Relaxed structures from a DFT study of interstitial C in Si (Fd-3m)

They can include metastable forms, forms that only their symmetry keeps from distorting, and reference structures, such as a clean host or a free molecule. Many lattices were held, and may come from another functional. Learned potentials proposed many of the starting structures, and made any amorphous part.

A supercell with the defect (1 C and 216 Si atoms, charge +1, net moment 1 μB), relaxed in r2SCAN:
217
Lattice="16.3327 0 0 0 0 16.3327 0 -16.3327 0" pbc="T T T"
Si 0.68 -15.642 0.678
Si 6.147 -15.643 0.684
Si 11.56 -15.647 0.676
Si 3.412 -12.908 0.684
Si 8.849 -12.928 0.68
Si 14.286 -12.92 0.675
Si 0.68 -10.207 0.675
Si 6.126 -10.205 0.68
Si 11.568 -10.211 0.682
Si 3.408 -7.496 0.677
Si 8.844 -7.487 0.682
Si 14.282 -7.507 0.688
Si 0.681 -4.774 0.682
Si 6.135 -4.769 0.676
Si 11.548 -4.773 0.688
Si 3.413 -2.042 0.678
Si 8.848 -2.043 0.675
Si 14.28 -2.041 0.682
Si 4.782 -14.273 2.028
Si 10.208 -14.288 2.045
Si 15.65 -14.277 2.029
Si 7.489 -11.566 2.039
Si 12.928 -11.569 2.046
Si 2.048 -11.545 2.036
Si 15.646 -8.87 2.038
Si 4.766 -8.847 2.045
Si 10.207 -8.848 2.041
Si 2.045 -6.138 2.032
Si 7.486 -6.127 2.046
Si 12.914 -6.141 2.033
Si 4.778 -3.404 2.029
Si 10.185 -3.409 2.038
Si 15.647 -3.408 2.028
Si 2.05 -0.672 2.024
Si 7.51 -0.674 2.036
Si 12.917 -0.677 2.031
Si 8.857 -15.65 3.413
Si 3.417 -15.638 3.372
Si 14.278 -15.637 3.377
Si 0.675 -12.901 3.375
Si 6.132 -12.923 3.407
Si 11.569 -12.931 3.407
Si 3.404 -10.198 3.414
Si 8.847 -10.208 3.404
Si 14.288 -10.218 3.415
Si 0.684 -7.515 3.377
Si 6.123 -7.486 3.407
Si 11.562 -7.493 3.41
Si 3.417 -4.777 3.377
Si 8.836 -4.767 3.415
Si 14.279 -4.776 3.375
Si 0.683 -2.039 3.369
Si 6.154 -2.047 3.376
Si 11.539 -2.038 3.377
Si 2.064 -14.243 4.703
Si 15.632 -6.171 4.706
Si 2.048 -3.406 4.71
Si 12.882 -3.423 4.705
Si 4.811 -0.659 4.704
Si 15.648 -0.673 4.709
Si 7.493 -14.285 4.766
Si 12.932 -14.294 4.767
Si 4.769 -11.561 4.766
Si 10.209 -11.569 4.764
Si 15.653 -11.577 4.775
Si 12.925 -8.854 4.77
Si 2.039 -8.84 4.775
Si 7.486 -8.846 4.764
Si 4.761 -6.122 4.767
Si 10.201 -6.13 4.77
Si 7.478 -3.401 4.775
Si 10.214 -0.683 4.775
Si 0.665 -15.584 6.015
Si 0.696 -4.828 6.015
Si 3.469 -2.057 6.017
Si 14.224 -2.025 6.013
Si 11.588 -15.661 6.138
Si 6.131 -15.65 6.122
Si 14.298 -12.95 6.138
Si 3.405 -12.924 6.122
Si 8.856 -12.931 6.13
Si 0.68 -10.21 6.13
Si 6.124 -10.199 6.13
Si 11.568 -10.218 6.132
Si 3.393 -7.466 6.138
Si 8.836 -7.487 6.133
Si 14.289 -7.492 6.125
Si 6.105 -4.757 6.138
Si 11.562 -4.766 6.125
Si 8.845 -2.042 6.13
Si 15.522 -3.529 7.252
Si 2.173 -0.548 7.256
Si 4.764 -14.291 7.483
Si 10.22 -14.297 7.488
Si 15.674 -14.318 7.494
Si 2.045 -11.569 7.487
Si 7.488 -11.566 7.484
Si 12.936 -11.581 7.491
Si 4.757 -8.834 7.488
Si 10.206 -8.849 7.486
Si 15.651 -8.849 7.488
Si 2.019 -6.096 7.493
Si 7.473 -6.118 7.491
Si 12.931 -6.124 7.485
Si 4.737 -3.381 7.494
Si 10.206 -3.405 7.488
Si 7.486 -0.678 7.487
Si 12.958 -0.703 7.493
Si 0.679 -2.037 8.134
Si 8.85 -15.653 8.847
Si 0.685 -12.934 8.847
Si 6.127 -12.929 8.845
Si 3.403 -10.205 8.847
Si 8.847 -10.209 8.85
Si 14.291 -10.212 8.849
Si 0.677 -7.484 8.846
Si 11.568 -7.488 8.847
Si 8.843 -4.764 8.849
Si 6.121 -2.038 8.847
Si 11.571 -2.046 8.846
Si 14.428 -15.789 8.872
Si 3.402 -15.653 8.859
Si 11.61 -12.973 8.855
Si 6.083 -7.446 8.855
Si 14.294 -4.761 8.857
Si 3.268 -4.629 8.873
C 0.68 -2.045 9.9
Si 13.004 -14.367 10.199
Si 2.033 -14.294 10.215
Si 7.488 -14.29 10.205
Si 4.766 -11.567 10.205
Si 10.227 -11.587 10.202
Si 15.654 -11.573 10.206
Si 2.041 -8.842 10.205
Si 7.469 -8.829 10.202
Si 12.929 -8.848 10.207
Si 4.689 -6.051 10.2
Si 10.207 -6.126 10.207
Si 15.66 -6.124 10.213
Si 7.482 -3.401 10.207
Si 12.931 -3.396 10.212
Si 4.761 -0.69 10.216
Si 10.213 -0.682 10.206
Si 1.933 -3.293 10.446
Si 15.765 -0.792 10.446
Si 11.579 -15.66 11.566
Si 6.123 -15.648 11.567
Si 3.407 -12.932 11.567
Si 8.85 -12.929 11.565
Si 14.299 -12.942 11.565
Si 0.681 -10.208 11.565
Si 6.126 -10.205 11.565
Si 11.568 -10.212 11.566
Si 3.395 -7.476 11.566
Si 8.843 -7.487 11.566
Si 14.286 -7.484 11.569
Si 6.114 -4.757 11.566
Si 11.571 -4.769 11.569
Si 8.847 -2.042 11.565
Si 0.719 -15.604 11.67
Si 0.642 -4.817 11.665
Si 14.238 -2.081 11.664
Si 3.452 -2.004 11.671
Si 4.767 -14.288 12.933
Si 10.216 -14.288 12.919
Si 2.043 -11.567 12.924
Si 7.491 -11.564 12.924
Si 12.93 -11.576 12.919
Si 10.204 -8.851 12.925
Si 4.767 -8.839 12.919
Si 15.652 -8.847 12.925
Si 7.479 -6.126 12.919
Si 12.927 -6.128 12.936
Si 10.208 -3.403 12.925
Si 7.488 -0.679 12.924
Si 15.645 -14.261 12.971
Si 2.049 -6.155 12.971
Si 4.795 -3.41 12.972
Si 15.628 -3.428 13
Si 2.065 -0.657 13.008
Si 12.9 -0.674 12.97
Si 3.428 -15.628 14.337
Si 8.851 -15.649 14.279
Si 14.285 -15.648 14.308
Si 0.688 -12.91 14.309
Si 6.131 -12.924 14.286
Si 11.568 -12.929 14.287
Si 3.406 -10.203 14.28
Si 8.847 -10.208 14.292
Si 14.289 -10.212 14.28
Si 0.671 -7.504 14.312
Si 6.127 -7.487 14.287
Si 11.563 -7.493 14.29
Si 3.407 -4.77 14.309
Si 8.844 -4.767 14.28
Si 14.267 -4.788 14.337
Si 11.551 -2.051 14.311
Si 0.678 -2.044 14.32
Si 6.145 -2.035 14.309
Si 7.496 -14.285 15.642
Si 4.77 -11.559 15.643
Si 12.926 -8.856 15.645
Si 10.2 -6.129 15.645
Si 2.048 -14.269 15.67
Si 12.923 -14.284 15.656
Si 10.21 -11.569 15.65
Si 15.65 -11.558 15.652
Si 2.046 -8.856 15.653
Si 7.486 -8.845 15.651
Si 4.771 -6.132 15.656
Si 15.646 -6.144 15.673
Si 2.046 -3.408 15.664
Si 7.497 -3.406 15.652
Si 12.911 -3.409 15.673
Si 4.786 -0.675 15.67
Si 10.199 -0.677 15.653
Si 15.647 -0.677 15.664

A supercell with the defect (1 C and 64 Si atoms, charge +1, net moment 1 μB), relaxed in HSE06:
65
Lattice="10.8884 0 0 0 0 10.8885 0 -10.8885 0" pbc="T T T"
Si 6.127 -10.205 0.671
Si 3.405 -7.484 0.671
Si 8.84 -7.495 0.67
Si 6.117 -4.771 0.67
Si 0.722 -10.164 0.764
Si 0.635 -4.815 0.762
Si 8.795 -2.087 0.762
Si 3.447 -2 0.764
Si 4.777 -8.834 2.029
Si 7.47 -6.14 2.024
Si 10.2 -8.821 2.051
Si 2.057 -6.143 2.05
Si 4.789 -3.41 2.05
Si 10.176 -3.435 2.101
Si 7.467 -0.665 2.05
Si 2.074 -0.648 2.103
Si 3.437 -10.174 3.432
Si 8.835 -10.194 3.395
Si 0.677 -7.484 3.392
Si 6.123 -7.488 3.411
Si 3.417 -4.775 3.395
Si 8.807 -4.804 3.427
Si 0.679 -2.043 3.396
Si 6.126 -2.045 3.391
Si 2.068 -8.788 4.746
Si 10.185 -6.178 4.746
Si 2.05 -3.406 4.728
Si 7.432 -3.426 4.744
Si 4.822 -0.655 4.747
Si 10.204 -0.672 4.728
Si 7.486 -8.845 4.772
Si 4.765 -6.125 4.773
Si 0.663 -10.142 6.037
Si 0.696 -4.828 6.032
Si 3.468 -2.06 6.037
Si 8.781 -2.027 6.03
Si 6.152 -10.208 6.156
Si 3.401 -7.458 6.156
Si 8.843 -7.512 6.155
Si 6.099 -4.768 6.155
Si 10.071 -3.538 7.259
Si 2.182 -0.54 7.271
Si 10.221 -8.873 7.505
Si 4.77 -8.841 7.491
Si 2.022 -6.095 7.504
Si 7.482 -6.129 7.495
Si 4.738 -3.39 7.505
Si 7.515 -0.701 7.503
Si 0.678 -2.04 8.13
Si 0.678 -7.488 8.85
Si 6.122 -2.044 8.849
Si 8.968 -10.334 8.882
Si 3.409 -10.201 8.865
Si 6.123 -7.489 8.861
Si 8.843 -4.768 8.864
Si 3.279 -4.644 8.883
C 0.676 -2.048 9.894
Si 7.534 -8.898 10.19
Si 2.036 -8.843 10.21
Si 4.714 -6.077 10.191
Si 10.213 -6.129 10.209
Si 7.481 -3.398 10.208
Si 4.768 -0.687 10.21
Si 1.935 -3.29 10.443
Si 10.323 -0.789 10.443

A supercell with the defect (1 C and 64 Si atoms, charge +1, net moment 1 μB), relaxed in PBEsol:
65
Lattice="10.8884 0 0 0 0 10.8885 0 -10.8885 0" pbc="T T T"
Si 6.126 -10.204 0.669
Si 3.406 -7.485 0.669
Si 8.837 -7.496 0.666
Si 6.116 -4.773 0.666
Si 0.722 -10.162 0.763
Si 0.633 -4.819 0.764
Si 8.789 -2.089 0.765
Si 3.449 -2 0.763
Si 4.776 -8.834 2.027
Si 10.199 -8.819 2.048
Si 7.468 -6.143 2.021
Si 4.792 -3.411 2.047
Si 2.063 -6.145 2.051
Si 10.174 -3.436 2.103
Si 7.464 -0.659 2.051
Si 2.073 -0.65 2.101
Si 3.437 -10.174 3.431
Si 8.837 -10.192 3.395
Si 0.675 -7.483 3.392
Si 6.122 -7.488 3.412
Si 3.419 -4.774 3.395
Si 8.804 -4.807 3.428
Si 0.679 -2.043 3.394
Si 6.126 -2.047 3.392
Si 2.07 -8.786 4.747
Si 10.183 -6.179 4.748
Si 2.049 -3.406 4.726
Si 7.43 -3.428 4.745
Si 4.824 -0.652 4.748
Si 10.205 -0.673 4.727
Si 7.486 -8.845 4.773
Si 4.766 -6.125 4.773
Si 0.658 -10.14 6.036
Si 0.697 -4.827 6.029
Si 3.47 -2.065 6.036
Si 8.781 -2.026 6.027
Si 6.155 -10.208 6.158
Si 3.401 -7.455 6.158
Si 8.842 -7.512 6.158
Si 6.099 -4.768 6.158
Si 10.071 -3.537 7.257
Si 2.189 -0.534 7.268
Si 10.217 -8.875 7.508
Si 4.771 -8.839 7.489
Si 2.02 -6.092 7.505
Si 7.485 -6.126 7.497
Si 4.736 -3.393 7.508
Si 7.518 -0.702 7.504
Si 0.681 -2.034 8.132
Si 0.678 -7.488 8.848
Si 6.123 -2.044 8.848
Si 8.974 -10.342 8.886
Si 3.413 -10.199 8.865
Si 6.124 -7.488 8.862
Si 8.847 -4.764 8.865
Si 3.271 -4.639 8.887
C 0.673 -2.05 9.91
Si 7.536 -8.903 10.185
Si 2.033 -8.843 10.208
Si 4.71 -6.076 10.187
Si 10.213 -6.13 10.208
Si 7.481 -3.398 10.208
Si 4.768 -0.689 10.209
Si 1.929 -3.286 10.441
Si 10.325 -0.796 10.443

A supercell with the defect (1 C and 64 Si atoms, charge +1, net moment 1 μB), relaxed in RPBE:
65
Lattice="10.8884 0 0 0 0 10.8885 0 -10.8885 0" pbc="T T T"
Si 6.126 -10.203 0.668
Si 3.407 -7.484 0.668
Si 8.838 -7.495 0.667
Si 6.117 -4.773 0.667
Si 0.721 -10.161 0.763
Si 0.635 -4.819 0.764
Si 8.791 -2.088 0.764
Si 3.449 -2.001 0.763
Si 4.777 -8.834 2.027
Si 10.199 -8.819 2.05
Si 7.469 -6.142 2.023
Si 4.791 -3.412 2.049
Si 2.062 -6.146 2.051
Si 10.174 -3.436 2.102
Si 7.465 -0.661 2.051
Si 2.073 -0.649 2.102
Si 3.437 -10.174 3.431
Si 8.836 -10.192 3.395
Si 0.675 -7.483 3.392
Si 6.122 -7.488 3.412
Si 3.419 -4.775 3.395
Si 8.805 -4.806 3.428
Si 0.679 -2.043 3.395
Si 6.127 -2.047 3.392
Si 2.07 -8.787 4.747
Si 10.183 -6.179 4.748
Si 2.049 -3.406 4.727
Si 7.43 -3.428 4.746
Si 4.823 -0.653 4.748
Si 10.205 -0.673 4.728
Si 7.486 -8.845 4.773
Si 4.766 -6.125 4.774
Si 0.66 -10.141 6.037
Si 0.697 -4.827 6.031
Si 3.469 -2.064 6.037
Si 8.781 -2.025 6.029
Si 6.154 -10.208 6.157
Si 3.402 -7.456 6.158
Si 8.842 -7.512 6.157
Si 6.099 -4.768 6.157
Si 10.07 -3.538 7.257
Si 2.188 -0.535 7.268
Si 10.218 -8.874 7.508
Si 4.77 -8.84 7.491
Si 2.021 -6.094 7.505
Si 7.483 -6.127 7.497
Si 4.737 -3.393 7.508
Si 7.516 -0.701 7.504
Si 0.68 -2.036 8.127
Si 0.678 -7.488 8.848
Si 6.123 -2.044 8.848
Si 8.97 -10.337 8.885
Si 3.412 -10.2 8.865
Si 6.124 -7.488 8.862
Si 8.846 -4.765 8.865
Si 3.276 -4.642 8.886
C 0.674 -2.05 9.905
Si 7.535 -8.9 10.186
Si 2.034 -8.843 10.209
Si 4.712 -6.077 10.187
Si 10.213 -6.13 10.208
Si 7.481 -3.398 10.208
Si 4.768 -0.689 10.21
Si 1.936 -3.292 10.44
Si 10.32 -0.789 10.44

A supercell with the defect (1 C and 64 Si atoms, charge +1, net moment 1 μB), relaxed in r2SCAN:
65
Lattice="10.8884 0 0 0 0 10.8885 0 -10.8885 0" pbc="T T T"
Si 6.127 -10.204 0.668
Si 3.407 -7.483 0.669
Si 8.843 -7.487 0.67
Si 6.123 -4.768 0.67
Si 0.722 -10.161 0.763
Si 0.641 -4.81 0.762
Si 8.8 -2.081 0.762
Si 3.45 -2 0.763
Si 4.776 -8.835 2.029
Si 7.473 -6.137 2.031
Si 10.195 -8.823 2.052
Si 2.054 -6.148 2.051
Si 4.787 -3.415 2.052
Si 10.177 -3.434 2.101
Si 7.462 -0.668 2.051
Si 2.073 -0.649 2.103
Si 3.438 -10.173 3.431
Si 8.831 -10.192 3.393
Si 0.68 -7.485 3.391
Si 6.124 -7.487 3.409
Si 3.418 -4.78 3.394
Si 8.813 -4.798 3.431
Si 0.68 -2.042 3.396
Si 6.126 -2.042 3.391
Si 2.063 -8.791 4.748
Si 10.185 -6.181 4.749
Si 2.05 -3.411 4.725
Si 7.43 -3.425 4.749
Si 4.819 -0.659 4.749
Si 10.199 -0.672 4.725
Si 7.482 -8.846 4.776
Si 4.764 -6.128 4.776
Si 0.659 -10.142 6.033
Si 0.701 -4.829 6.034
Si 3.468 -2.063 6.034
Si 8.781 -2.02 6.034
Si 6.149 -10.207 6.156
Si 3.403 -7.461 6.155
Si 8.843 -7.512 6.155
Si 6.099 -4.767 6.155
Si 10.075 -3.535 7.26
Si 2.172 -0.55 7.26
Si 10.221 -8.875 7.506
Si 4.766 -8.845 7.497
Si 2.026 -6.098 7.507
Si 7.48 -6.131 7.498
Si 4.736 -3.389 7.506
Si 7.513 -0.696 7.507
Si 0.679 -2.042 8.127
Si 0.679 -7.487 8.848
Si 6.124 -2.043 8.848
Si 8.968 -10.329 8.886
Si 3.401 -10.209 8.859
Si 6.123 -7.488 8.862
Si 8.845 -4.765 8.859
Si 3.282 -4.644 8.886
C 0.681 -2.043 9.889
Si 7.534 -8.894 10.195
Si 2.034 -8.846 10.209
Si 4.717 -6.078 10.195
Si 10.215 -6.126 10.208
Si 7.485 -3.396 10.208
Si 4.765 -0.688 10.209
Si 1.933 -3.293 10.437
Si 10.319 -0.79 10.437
